Relaxed surfaces of KInO2 (R-3m)

Miller indices refer to the conventional cell with roughly a = 3.3 Å, c = 18.3 Å. A slab's termination, or an adsorbate's site, needn't be the most stable one. Unless it was free, the lattice is the bulk crystal's, which may come from another functional.

A (10-14) slab with CO added as an adsorbate (CIn6K6O13), relaxed in r2SCAN with the first 14 atoms held:
26
Lattice="6.6197 0 0 0 7.2016 0 0 0 20.8334" pbc="T T F"
K 1.655 2.545 6.453
K 4.965 2.545 6.453
O 0 4.783 6.575
O 3.31 4.783 6.575
O 0 0.398 6.926
O 3.31 0.398 6.926
In 1.655 6.119 6.894
In 4.965 6.119 6.894
O 1.655 6.294 9.078
O 4.965 6.294 9.078
In 0 0.558 9.167
In 3.31 0.558 9.167
K 0 4.159 9.167
K 3.31 4.159 9.167
O 1.655 2.024 9.258
O 4.965 2.028 9.254
O 3.314 0.718 11.402
O 6.616 0.718 11.401
In 1.655 2.182 11.446
In 4.964 2.2 11.436
O 0 3.537 11.765
O 3.31 3.537 11.764
K 1.655 5.794 11.893
K 4.965 5.779 11.893
C 1.632 3.012 14.072
O 1.628 3.996 14.633
